Relaxed structures from a DFT study of a free-standing (211) film of 5 cation layers cut from antipolar orthorhombic (Pbca) ZrO2; indexed on a 10.1 × 5.3 × 5.1 Å cell, at -1.5% biaxial strain, bare

They can include metastable forms, forms that only their symmetry keeps from distorting, and reference structures, such as a clean host or a free molecule. Many lattices were held, and may come from another functional. Learned potentials proposed many of the starting structures, and made any amorphous part.

A bulk crystal (ZrO2), relaxed in r2SCAN+rVV10 with the lattice of the film's plane held:
{"group": "P-1", "cell": {"a": 5.058, "b": 5.231, "c": 10.009, "alpha": 88.96, "beta": 88.92, "gamma": 88.93}, "sites": [["O", "2i", 0.0028, 0.7382, 0.4766], ["O", "2i", 0.0029, 0.2383, 0.0242], ["O", "2i", 0.1336, 0.3781, 0.7912], ["O", "2i", 0.1351, 0.8792, 0.7079], ["O", "2i", 0.3631, 0.8769, 0.2081], ["O", "2i", 0.3675, 0.3784, 0.2917], ["O", "2i", 0.4967, 0.2382, 0.5237], ["O", "2i", 0.4995, 0.7396, 0.978], ["Zr", "2i", 0.2448, 0.5336, 0.1149], ["Zr", "2i", 0.2471, 0.0351, 0.3844], ["Zr", "2i", 0.2533, 0.5337, 0.614], ["Zr", "2i", 0.2556, 0.0326, 0.8834]]}

A film (80 O and 40 Zr atoms), relaxed in r2SCAN+rVV10:
120
Lattice="7.2084 0 0 0.2471 12.2579 0 0 0 28.4" pbc="T T F"
O 5.12 8.263 7
O 4.282 3.298 7.226
O 2.361 9.532 7.192
O 3.232 6.084 7.275
O 6.966 0.216 7.397
O 6.901 5.853 7.439
O 3.535 12.234 7.494
O 1.399 3.179 7.876
O 6.958 10.011 7.948
Zr 4.937 5.037 8.012
Zr 1.592 11.146 8.028
Zr 6.701 7.923 8.145
Zr 3.475 8.178 8.119
Zr 3.234 1.916 8.227
Zr 1.589 5.275 8.21
Zr 5.433 11.383 8.261
Zr 7.051 1.942 8.515
O 1.539 7.343 8.76
O 5.083 1.174 8.861
O 1.501 0.879 9.145
O 4.271 9.953 9.142
O 6.082 3.768 9.219
O 5.199 6.883 9.159
O 3.291 4.787 9.456
O 1.619 10.468 9.937
O 0.727 5.404 10.186
O 6.185 11.564 10.199
O 3.378 2.267 10.341
O 6.945 8.351 10.258
O 3.366 7.99 10.472
O 6.966 1.896 10.633
Zr 1.485 7.203 10.965
O 3.545 12.097 10.985
Zr 4.995 1.037 11.086
Zr 3.356 10.072 11.104
Zr 6.826 4.001 11.19
Zr 5.303 7.351 11.219
Zr 1.666 1.169 11.287
Zr 3.457 4.139 11.38
Zr 7.216 10.233 11.36
O 5.177 5.334 11.472
O 1.525 3.255 11.802
O 5.303 9.466 11.833
O 5.121 2.904 12.084
O 1.72 9.078 12.078
O 2.496 5.891 12.196
O 0.841 11.977 12.214
O 7.041 7.041 12.435
O 5.15 0.216 12.95
O 2.52 1.428 13.209
O 4.338 7.587 13.193
O 7.079 4.374 13.347
O 3.479 10.477 13.263
O 7.106 10.077 13.542
O 3.451 4.023 13.628
O 7.014 1.941 13.951
Zr 5.185 9.322 14.018
Zr 1.516 3.151 14.075
Zr 5.365 3.31 14.245
Zr 3.329 6.101 14.156
Zr 1.853 9.472 14.212
Zr 7.089 12.197 14.187
Zr 7.178 6.26 14.325
Zr 3.511 0.088 14.381
O 1.68 7.471 14.45
O 5.243 5.389 14.773
O 1.837 11.591 14.858
O 1.615 5.037 15.054
O 5.464 11.191 15.137
O 4.358 1.824 15.207
O 6.175 7.983 15.192
O 3.546 9.195 15.45
O 1.654 2.37 15.965
O 6.199 3.521 16.205
O 0.893 9.691 16.186
O 6.976 0.332 16.322
O 3.574 6.508 16.317
O 7.17 6.156 16.599
O 3.641 12.202 16.567
O 3.518 4.077 16.928
Zr 5.238 5.274 17.021
Zr 1.728 11.435 17.04
Zr 7.029 8.242 17.114
Zr 3.394 2.059 17.182
Zr 1.868 5.41 17.211
Zr 3.699 8.375 17.314
Zr 5.587 11.596 17.295
Zr 7.211 2.207 17.435
O 5.398 9.572 17.415
O 1.729 7.515 17.768
O 5.33 1.42 17.928
O 1.752 1.06 18.142
O 5.317 7.145 18.06
O 0.76 4.007 18.214
O 2.757 10.106 18.202
O 7.324 11.201 18.463
O 5.405 4.625 18.944
O 3.498 2.529 19.241
O 2.614 5.644 19.182
O 7.195 8.534 19.256
O 4.673 11.715 19.258
O 3.613 8.239 19.54
O 7.157 2.069 19.64
Zr 1.646 7.471 19.886
Zr 3.51 10.288 20.141
Zr 7.109 4.138 20.19
Zr 5.462 7.498 20.174
Zr 5.221 1.234 20.281
Zr 1.995 1.489 20.255
Zr 3.761 4.376 20.388
Zr 7.35 10.524 20.372
O 7.297 6.234 20.525
O 1.985 11.659 20.453
O 5.408 9.436 20.907
O 1.796 3.559 20.961
O 1.729 9.197 21.003
O 5.465 3.328 21.124
O 4.414 6.115 21.174
O 6.582 12.138 21.209
O 3.577 1.148 21.4

A film (80 O and 40 Zr atoms), relaxed in r2SCAN+rVV10:
120
Lattice="7.2084 0 0 0.2471 12.2579 0 0 0 28.5" pbc="T T F"
O 5.121 8.27 6.979
O 4.288 3.296 7.192
O 3.231 6.09 7.243
O 2.367 9.536 7.172
O 6.962 0.21 7.372
O 6.904 5.862 7.408
O 3.539 12.229 7.47
O 1.401 3.181 7.846
O 6.962 10.009 7.93
Zr 4.936 5.04 7.974
Zr 1.59 11.143 8.014
Zr 6.701 7.925 8.124
Zr 3.479 8.183 8.1
Zr 3.237 1.913 8.195
Zr 1.588 5.279 8.176
Zr 5.431 11.378 8.241
Zr 7.047 1.941 8.479
O 1.544 7.348 8.738
O 5.084 1.169 8.836
O 1.5 0.877 9.108
O 5.199 6.884 9.136
O 4.274 9.949 9.13
O 6.086 3.773 9.177
O 3.295 4.786 9.414
O 1.619 10.469 9.927
O 0.733 5.408 10.156
O 6.944 8.353 10.239
O 6.185 11.557 10.183
O 3.375 2.258 10.303
O 3.37 7.993 10.461
O 6.962 1.892 10.593
Zr 1.487 7.21 10.936
O 3.542 12.088 10.95
Zr 4.99 1.024 11.063
Zr 6.83 4.001 11.147
Zr 3.363 10.072 11.102
Zr 1.657 1.157 11.248
Zr 5.306 7.354 11.199
Zr 3.455 4.135 11.332
O 5.176 5.338 11.441
Zr 7.217 10.234 11.355
O 1.526 3.249 11.755
O 5.309 9.469 11.833
O 5.118 2.906 12.023
O 1.72 9.081 12.065
O 2.503 5.896 12.158
O 0.827 11.976 12.201
O 7.049 7.05 12.416
O 5.127 0.21 12.943
O 2.538 1.423 13.141
O 4.355 7.593 13.19
O 7.087 4.386 13.285
O 3.483 10.481 13.273
O 3.449 4.019 13.569
O 7.114 10.084 13.558
O 7 1.927 13.822
Zr 1.502 3.133 14.013
Zr 5.201 9.312 14.033
Zr 3.34 6.089 14.109
Zr 5.35 3.286 14.163
Zr 1.876 9.47 14.2
Zr 7.063 12.213 14.174
Zr 7.215 6.257 14.291
Zr 3.487 0.142 14.399
O 1.713 7.458 14.407
O 5.264 5.401 14.722
O 1.804 11.596 14.852
O 1.641 5.004 15.021
O 5.439 11.192 15.15
O 4.367 1.842 15.182
O 6.232 7.978 15.212
O 3.577 9.192 15.469
O 1.644 2.138 15.787
O 6.345 3.547 15.994
O 1.018 9.62 16.197
O 3.588 6.526 16.277
O 6.889 0.366 16.365
O 3.365 0.008 16.6
O 7.259 6.146 16.599
O 3.641 4.061 16.759
Zr 5.307 5.258 16.891
Zr 1.729 11.44 17.003
Zr 3.117 2.171 17.2
Zr 1.954 5.399 17.166
Zr 7.119 8.222 17.155
Zr 3.723 8.368 17.326
Zr 5.563 11.58 17.28
Zr 7.047 2.321 17.416
O 5.466 9.528 17.417
O 5.057 1.425 17.92
O 1.313 3.626 17.891
O 1.81 7.523 17.852
O 5.351 7.063 18.041
O 1.521 0.986 18.222
O 3.014 10.295 18.254
O 0.241 10.992 18.343
O 5.895 4.164 18.495
O 2.861 5.559 19.059
O 3.235 2.525 19.39
O 7.21 8.469 19.361
O 5.297 11.548 19.462
O 6.793 2.111 19.619
O 3.72 8.21 19.585
Zr 4.79 1.392 20.006
O 0.146 6.091 20.061
Zr 1.821 7.362 20.051
Zr 5.581 7.407 20.08
Zr 3.651 10.33 20.193
Zr 7.139 10.47 20.246
Zr 1.459 1.436 20.267
Zr 6.605 4.176 20.359
Zr 3.226 4.524 20.703
O 3.106 0.195 20.76
O 1.822 9.561 20.81
O 5.069 5.616 20.903
O 5.43 9.418 21.011
O 0.514 12.213 21.01
O 1.351 3.409 21.058
O 4.945 3.102 21.197
O 2.448 6.176 21.521
